Relaxed structures: P-6m2 NbN(10-10) on P42/mnm GeO2(100)

3 cells of NbN(10-10) on 2 of GeO2(100), with [0001] along [001]; the film is strained by +0.1% and −0.5% in the plane and +0.2% along its normal. The learned potential PET-MAD placed the film on the substrate, for up to three pairs of terminations. DFT then relaxed up to 6 Å on each side of the interface, with the rest of the substrate held and the rest of the film rigid, and the same atoms of each slab alone.

The strained slab of P-6m2 NbN(10-10) alone (15 N and 15 Nb atoms), relaxed in r2SCAN+rVV10:
30
Lattice="2.8753 0 0 0 8.7991 0 0 0 24" pbc="T T F"
N 2.873 2.681 6.558
N 2.873 5.614 6.558
N 2.873 8.547 6.558
Nb 1.436 1.215 7.166
Nb 1.436 4.148 7.166
Nb 1.436 7.081 7.166
N 2.874 1.217 8.929
N 2.874 4.15 8.929
N 2.874 7.083 8.929
Nb 1.436 2.683 9.779
Nb 1.436 5.616 9.779
Nb 1.436 8.549 9.779
N 2.874 2.685 11.496
N 2.874 5.618 11.496
N 2.874 8.551 11.496
Nb 1.436 1.218 12.349
Nb 1.436 4.151 12.349
Nb 1.436 7.084 12.349
N 2.871 1.217 14.053
N 2.871 4.15 14.053
N 2.871 7.083 14.053
Nb 1.435 2.683 14.917
Nb 1.435 5.616 14.917
Nb 1.435 8.55 14.917
N 2.872 2.681 16.6
N 2.872 5.614 16.6
N 2.872 8.547 16.6
Nb 1.436 1.216 17.45
Nb 1.436 4.15 17.45
Nb 1.436 7.083 17.45
